Relaxed structures from a DFT study of the reaction C6H11O* + H* → C6H12O at a full inhibitor layer of 3-hexyne (bound by hexyne + H* → C6H11*; 3.0 per nm²) on hydroxylated monoclinic ZrO2(-111), with 4.5 bridging OH per nm²

They can include metastable forms and reference structures, such as a clean host or a free molecule. Learned potentials proposed many of the starting structures, and made any amorphous part.

A slab (C24H52O78Zr36), relaxed in r2SCAN+rVV10 with the first 45 atoms held:
190
Lattice="11.9703 0 0 -4.9808 11.1149 0 0 0 30" pbc="T T F"
H 0.136 2.003 6.001
H 6.455 5.707 6.001
H 0.808 9.414 6
H 7.439 2.711 6.131
H 1.79 6.416 6.131
H -3.862 10.115 6.135
O -0.314 2.757 6.399
O 6.005 6.461 6.4
O 0.357 10.167 6.4
O 7.946 3.331 6.665
O 2.297 7.037 6.664
O -3.355 10.739 6.665
O 10.665 0.424 7.316
O 5.014 4.129 7.315
O -0.636 7.834 7.316
O 4.149 0.677 7.63
O 8.146 0.699 7.563
Zr 9.684 2.355 7.648
O -1.501 4.382 7.631
O 2.496 4.404 7.561
Zr 4.033 6.059 7.648
O -3.155 8.109 7.562
O 4.819 8.087 7.63
Zr -1.617 9.764 7.648
Zr 3.741 2.632 8.046
Zr -1.91 6.337 8.046
Zr 4.411 10.042 8.046
Zr 6.226 0.108 8.101
Zr 0.575 3.813 8.1
Zr 6.894 7.518 8.101
O 1.751 2.014 8.175
O 8.07 5.719 8.178
O 2.42 9.424 8.178
Zr 0.501 0.4 8.405
Zr 6.821 4.106 8.405
Zr 1.17 7.811 8.405
O 5.89 2.14 8.743
O 0.24 5.845 8.743
O 6.559 9.55 8.743
O -0.659 2.231 9.026
O 5.661 5.936 9.027
O 0.01 9.641 9.027
O 8.57 3.07 9.241
O 2.919 6.775 9.241
O -2.731 10.48 9.241
O 3.794 3.019 9.985
O -1.857 6.709 9.987
O 4.469 10.423 9.982
O 6.676 0.181 10.31
O 1.026 3.891 10.309
O 7.35 7.594 10.312
O 0.245 0.316 10.546
O 6.569 4.024 10.539
O 0.91 7.726 10.539
Zr 5.554 2.034 10.845
Zr 6.227 9.437 10.845
Zr -0.094 5.736 10.851
O 4.253 0.471 11.047
O 4.919 7.869 11.044
O -1.403 4.167 11.059
Zr -0.265 2.328 11.168
Zr 6.052 6.034 11.151
Zr 0.389 9.738 11.171
Zr 8.624 3.538 11.265
Zr 2.964 7.251 11.269
Zr -2.681 10.975 11.268
O 9.748 1.721 11.432
O 4.101 5.446 11.432
O -1.568 9.147 11.406
Zr 8.418 0.151 11.565
Zr 2.768 3.874 11.581
Zr -2.869 7.57 11.579
O 1.802 1.878 11.894
O 8.13 5.552 11.889
O 2.451 9.267 11.887
O 7.297 1.989 12.078
O 1.649 5.701 12.078
O -3.998 9.401 12.088
O 4.567 2.965 12.426
O -1.092 6.661 12.434
O 5.176 10.278 12.426
O -0.191 2.826 13.175
O 6.178 6.533 13.174
O 0.421 10.155 13.204
O -2.308 11.066 13.431
O 8.935 3.639 13.488
O 3.296 7.348 13.481
O 8.085 0.034 13.666
O 2.465 3.775 13.687
O -3.193 7.47 13.683
Zr 7.867 5.461 14.037
Zr 2.183 9.179 14.044
O 0.212 0.195 14.094
Zr 1.518 1.761 14.07
Zr 7.707 2.013 14.333
Zr -3.562 9.504 14.286
Zr 4.575 3.314 14.368
O 6.602 3.873 14.408
Zr 2.069 5.746 14.376
Zr -1.081 7.002 14.393
O 0.932 7.589 14.389
Zr 5.237 10.715 14.356
O 5.721 1.465 14.604
O 0.078 5.173 14.592
Zr -1.265 3.586 14.724
Zr 5.06 7.309 14.688
O 6.482 8.937 14.744
O 9.807 1.579 14.769
O 4.206 5.349 14.837
Zr -0.636 10.985 14.785
O -1.536 8.979 14.913
O 3.315 1.82 15.104
O -2.338 5.474 15.12
O 3.982 9.157 15.127
O 0.382 2.597 15.739
O 1.162 10.087 15.735
O 6.832 6.302 15.792
O -3.156 10.689 16.061
H 1.674 10.749 16.221
O 7.741 1.82 16.435
O 2.078 5.71 16.395
H 0.855 3.057 16.455
H 6.332 4.083 16.83
C 6.004 6.177 16.835
H 0.517 7.75 16.789
H 8.557 4.199 16.852
H 5.778 8.257 16.924
H 3.775 0.957 16.958
C 8.836 2.144 17.106
H -0.799 6.577 17.111
C -2.404 10.374 17.108
H 9.274 0.072 17.226
C 9.248 3.441 17.211
H -3.094 8.365 17.228
H 4.691 4.576 17.276
C 5.355 7.307 17.25
H 2.635 3.446 17.422
C 5.755 4.808 17.407
C -1.293 11.094 17.432
H 10.665 1.129 17.513
H -0.911 4.557 17.546
C 1.691 5.304 17.593
C -0.012 7.195 17.564
C 9.599 0.996 17.721
H 3.407 7.924 17.752
C -2.919 9.211 17.905
H 7.021 9.977 17.884
C -1.62 3.932 18.103
C 2.013 4.073 18.064
H 5.935 1.402 18.182
C 4.225 7.367 18.226
H -0.51 7.923 18.201
H 0.376 10.094 18.349
C 0.941 6.34 18.39
H 3.839 6.363 18.408
H -1.028 3.094 18.473
H -2.191 8.886 18.646
C -4.224 9.593 18.605
C -0.375 10.853 18.6
H 0.601 1.775 18.727
C 6.119 4.707 18.89
H 9.328 5.665 18.917
H 1.679 7.005 18.855
C 5.317 1.027 19.003
H 2.291 1.468 19.054
H 7.099 5.142 19.08
H 7.311 8.725 19.1
C 9.363 0.871 19.228
H 6.153 3.661 19.197
H 0.412 5.863 19.214
H 4.593 1.807 19.257
C 9.813 4.754 19.277
H 8.32 0.631 19.439
C 1.421 2.023 19.406
C 1.696 3.524 19.423
H 4.927 9.068 19.375
H -4.051 10.369 19.352
H 5.392 5.222 19.518
C 4.574 8.051 19.547
H -0.933 10.462 19.458
H 9.987 0.083 19.654
H 9.605 1.801 19.743
H 9.073 4.182 19.84
H 5.962 0.876 19.871
H 0.839 4.046 19.857
H -1.363 5.049 19.965
H 2.532 3.711 20.114
H 5.36 7.513 20.08
H 3.698 8.108 20.198
H 1.162 1.655 20.402

A slab (C18H40O77Zr36), relaxed in r2SCAN+rVV10 with the first 45 atoms held:
171
Lattice="11.9703 0 0 -4.9808 11.1149 0 0 0 30" pbc="T T F"
H 0.136 2.003 6.001
H 6.455 5.707 6.001
H 0.808 9.414 6
H 7.439 2.711 6.131
H 1.79 6.416 6.131
H -3.862 10.115 6.135
O -0.314 2.757 6.399
O 6.005 6.461 6.4
O 0.357 10.167 6.4
O 7.946 3.331 6.665
O 2.297 7.037 6.664
O -3.355 10.739 6.665
O 10.665 0.424 7.316
O 5.014 4.129 7.315
O -0.636 7.834 7.316
O 4.149 0.677 7.63
O 8.146 0.699 7.563
Zr 9.684 2.355 7.648
O -1.501 4.382 7.631
O 2.496 4.404 7.561
Zr 4.033 6.059 7.648
O -3.155 8.109 7.562
O 4.819 8.087 7.63
Zr -1.617 9.764 7.648
Zr 3.741 2.632 8.046
Zr -1.91 6.337 8.046
Zr 4.411 10.042 8.046
Zr 6.226 0.108 8.101
Zr 0.575 3.813 8.1
Zr 6.894 7.518 8.101
O 1.751 2.014 8.175
O 8.07 5.719 8.178
O 2.42 9.424 8.178
Zr 0.501 0.4 8.405
Zr 6.821 4.106 8.405
Zr 1.17 7.811 8.405
O 5.89 2.14 8.743
O 0.24 5.845 8.743
O 6.559 9.55 8.743
O -0.659 2.231 9.026
O 5.661 5.936 9.027
O 0.01 9.641 9.027
O 8.57 3.07 9.241
O 2.919 6.775 9.241
O -2.731 10.48 9.241
O 3.796 3.026 9.988
O -1.845 6.717 9.982
O 4.461 10.401 9.994
O 6.68 0.177 10.31
O 1.027 3.893 10.305
O 7.346 7.6 10.312
O 0.245 0.311 10.543
O 6.566 4.022 10.544
O 0.912 7.724 10.537
Zr 5.555 2.041 10.85
Zr 6.211 9.438 10.84
Zr -0.09 5.728 10.86
O 4.25 0.474 11.028
O -1.404 4.169 11.045
O 4.917 7.873 11.076
Zr 0.396 9.727 11.136
Zr -0.26 2.33 11.158
Zr 6.052 6.03 11.165
Zr 8.628 3.538 11.277
Zr 2.962 7.237 11.275
Zr -2.676 11.009 11.266
O 9.741 1.72 11.41
O 4.101 5.441 11.44
O -1.568 9.153 11.425
Zr 8.423 0.158 11.584
Zr 2.763 3.855 11.601
Zr -2.854 7.552 11.555
O 1.793 1.891 11.885
O 8.131 5.558 11.88
O 2.457 9.259 11.9
O 7.297 1.98 12.073
O 1.649 5.694 12.072
O -4.006 9.401 12.089
O 4.547 2.94 12.448
O -1.102 6.646 12.443
O 5.242 10.348 12.455
O -0.227 2.794 13.153
O 6.161 6.502 13.188
O 0.425 10.197 13.151
O -2.363 11.058 13.425
O 8.927 3.631 13.489
O 3.282 7.342 13.508
O 8.072 0.024 13.678
O 2.473 3.79 13.724
O -3.163 7.455 13.663
Zr 7.876 5.432 14.042
Zr 2.187 9.182 14.052
Zr 1.436 1.858 14.19
Zr -3.597 9.463 14.167
Zr 7.723 2.038 14.331
O 0.854 7.664 14.288
Zr 4.557 3.293 14.403
O 6.571 3.876 14.376
Zr 2.052 5.786 14.4
Zr -1.112 7 14.415
Zr 5.239 10.694 14.407
O 0.288 0.13 14.499
O 5.727 1.476 14.581
O 0.066 5.242 14.579
Zr -0.619 11.015 14.642
Zr 5.054 7.267 14.723
O 6.47 8.879 14.693
O 9.791 1.552 14.788
Zr -1.181 3.537 14.812
O 4.188 5.321 14.912
O -2.345 5.472 15.145
O -1.73 9.135 15.081
O 3.98 9.158 15.147
O 3.313 1.724 15.17
O 0.399 2.68 15.649
O 1.058 10.093 15.733
O 6.848 6.3 15.766
H 1.573 10.748 16.224
O 7.733 2.05 16.415
O 2.053 6.213 16.352
H 6.32 4.118 16.835
H 0.089 7.843 16.771
C 6.096 6.221 16.872
H 5.932 8.302 16.899
H 8.948 4.229 16.963
H 9.09 0.062 17.082
H 2.654 3.907 17.148
C 8.819 2.159 17.171
H -0.913 6.417 17.229
C 9.459 3.348 17.35
C 5.509 7.38 17.296
C 5.878 4.872 17.49
H 4.8 4.689 17.552
C 1.735 5.716 17.557
C -0.275 7.229 17.6
C 9.223 0.865 17.82
H -0.574 4.155 17.818
C 2.121 4.477 17.909
H 3.682 8.126 18.037
H 10.274 0.878 18.113
H -0.896 7.873 18.225
C -1.382 3.598 18.308
C 0.915 6.667 18.385
C 4.526 7.533 18.41
H -0.924 2.652 18.601
H 7.276 0.592 18.737
H 4.11 6.564 18.693
H 1.549 7.507 18.693
C 6.499 4.763 18.884
H 7.549 5.049 18.865
C 8.328 0.566 19.027
H 1.338 2.846 19.015
H 3.846 2.778 19.193
H 6.44 3.732 19.239
C 1.91 3.762 19.201
H -2.183 5.364 19.295
H 0.569 6.176 19.295
H 5.526 9.222 19.344
H 3.564 10.696 19.442
C -1.817 4.368 19.557
H 5.983 5.4 19.603
C 5.133 8.241 19.623
H 8.479 1.31 19.811
C 3.232 3.378 19.87
H 1.317 4.364 19.893
H 5.96 7.666 20.043
H 9.349 3.846 20.08
H 3.808 4.266 20.135
H -0.984 4.493 20.252
H 4.386 8.388 20.406
H 3.066 2.794 20.778
